Relaxed surfaces of BiVO4 (I41/amd)

Miller indices refer to the conventional cell with roughly a = 7.3 Å, c = 6.6 Å. A slab's termination, or an adsorbate's site, needn't be the most stable one. Unless it was free, the lattice is the bulk crystal's, which may come from another functional.

A (213) slab (12 Bi, 48 O and 12 V atoms), relaxed in r2SCAN+rVV10:
72
Lattice="6.0649 0 0 -1.7064 15.6635 0 0 0 28.2176" pbc="T T F"
O -1.366 14.94 7.367
O 2.926 13.069 8.212
Bi 1.43 11.483 8.338
V 4.409 13.886 8.519
O -0.239 12.799 8.824
O 0.468 9.544 9.135
O 3.47 10.265 9.267
O 4.867 7.469 9.852
Bi 3.231 5.944 10.124
O 4.399 14.654 10.131
V 0.161 8.365 10.277
O 1.569 7.345 10.543
O 1.698 11.772 10.479
V 3.209 10.893 10.753
O 2.215 4.117 10.954
O 5.167 4.703 11.042
Bi -0.022 13.358 11.184
O 4.528 11.864 11.384
O 0.648 1.872 11.506
Bi 5.169 0.393 11.753
O 0.009 9.044 11.88
V 1.927 2.868 12.039
O 3.084 9.707 11.981
O 3.535 6.388 12.218
O 3.334 1.93 12.322
V 4.948 5.363 12.535
O 2.225 14.16 12.641
O -0.96 14.801 12.794
Bi 1.824 7.954 13.009
O 0.25 6.21 13.139
O 0.502 12.232 13.226
Bi -1.123 10.353 13.49
O 1.682 3.47 13.659
O 4.709 4.209 13.798
V 1.902 13.013 13.819
O 5.327 0.88 14.054
O 3.205 11.934 14.163
O 3.823 8.605 14.42
V -1.141 15.465 14.399
O 0.785 9.344 14.558
Bi 3.591 2.462 14.728
O 1.966 0.583 14.991
O 2.217 6.604 15.079
Bi 0.643 4.86 15.208
O 1.72 13.677 15.423
O -1.465 14.318 15.576
V 3.584 7.452 15.682
O -0.867 10.885 15.895
O 4.997 6.427 15.999
O 5.448 3.107 16.236
V 0.541 9.947 16.179
O 2.458 3.771 16.337
Bi 3.363 12.421 16.465
O 1.819 10.942 16.712
O 4.004 0.951 16.834
Bi 0.782 15.12 17.033
O 3.365 8.112 17.176
O 0.252 8.697 17.264
V 5.323 1.922 17.465
O 0.769 1.043 17.738
O 0.898 5.47 17.674
V 2.306 4.45 17.94
Bi 5.301 6.871 18.094
O 2.427 13.825 18.087
O 3.666 5.345 18.366
O 5.062 2.55 18.951
O 1.999 3.27 19.083
O 2.706 0.015 19.394
V 2.417 14.592 19.699
Bi 1.037 1.331 19.88
O 3.9 15.409 20.005
O 2.127 13.538 20.851

A (110) slab (4 Bi, 16 O and 4 V atoms), relaxed in r2SCAN+rVV10:
24
Lattice="6.0649 0 0 -2.6521 5.4543 0 0 0 24.1404" pbc="T T F"
O 0.475 0.01 7.276
O 4.264 2.717 7.276
V -1.989 4.091 8.174
Bi 2.369 1.364 8.358
O 2.62 3.587 9.114
O -0.533 4.594 9.114
O 3.984 0.943 9.834
O 0.755 1.784 9.834
Bi 1.043 4.091 10.663
V -0.663 1.364 10.762
O -0.878 2.747 11.69
O 2.965 5.435 11.69
O 2.155 2.747 12.451
O -0.068 5.435 12.451
V 2.369 1.364 13.379
Bi -1.989 4.091 13.477
O 0.952 0.943 14.307
O 3.787 1.784 14.307
O -0.413 3.587 15.026
O 2.499 4.594 15.026
Bi -0.663 1.364 15.782
V 1.043 4.091 15.967
O 3.507 0.01 16.864
O 1.232 2.717 16.864

A (112) slab (8 Bi, 32 O and 8 V atoms), relaxed in r2SCAN+rVV10:
48
Lattice="6.0649 0 0 0 10.2828 0 0 0 28.3052" pbc="T T F"
O 0.764 0.435 7.4
O 5.053 2.158 8.511
V 0.465 1.299 8.697
Bi 3.548 3.686 8.912
O 1.882 2.318 9.188
O 5.597 4.757 10.088
O 2.599 5.419 10.075
O 0.439 0.286 10.17
O 3.836 3.022 10.972
O 0.998 7.48 11.04
Bi 2.075 1.373 11.426
V 5.313 3.872 11.425
V 2.292 6.418 11.377
Bi 5.537 8.91 11.512
O 3.696 7.308 11.835
O 0.574 2.822 11.888
O 4.305 0.334 12.725
O 1.127 9.959 12.759
O 5.141 4.813 12.858
O 2.068 5.514 12.857
O 2.602 2.148 13.638
O 5.687 8.04 13.699
V 3.994 1.259 14.087
Bi 3.951 6.364 14.062
Bi 0.984 3.919 14.243
V 0.94 9.024 14.219
O 5.313 2.243 14.606
O 2.332 8.135 14.667
O 2.866 4.769 15.448
O 5.858 5.47 15.447
O 3.808 0.324 15.546
O 0.629 9.949 15.58
O 4.36 7.46 16.417
O 1.238 2.975 16.47
Bi 5.463 1.373 16.793
V 2.643 3.865 16.928
V 5.686 6.411 16.88
Bi 2.859 8.91 16.88
O 3.936 2.803 17.265
O 1.098 7.261 17.333
O 4.495 9.997 18.135
O 2.335 4.863 18.231
O 5.402 5.526 18.217
O 3.053 7.965 19.118
Bi 1.386 6.596 19.393
V 4.469 8.984 19.608
O 5.947 8.125 19.794
O 4.171 9.848 20.905
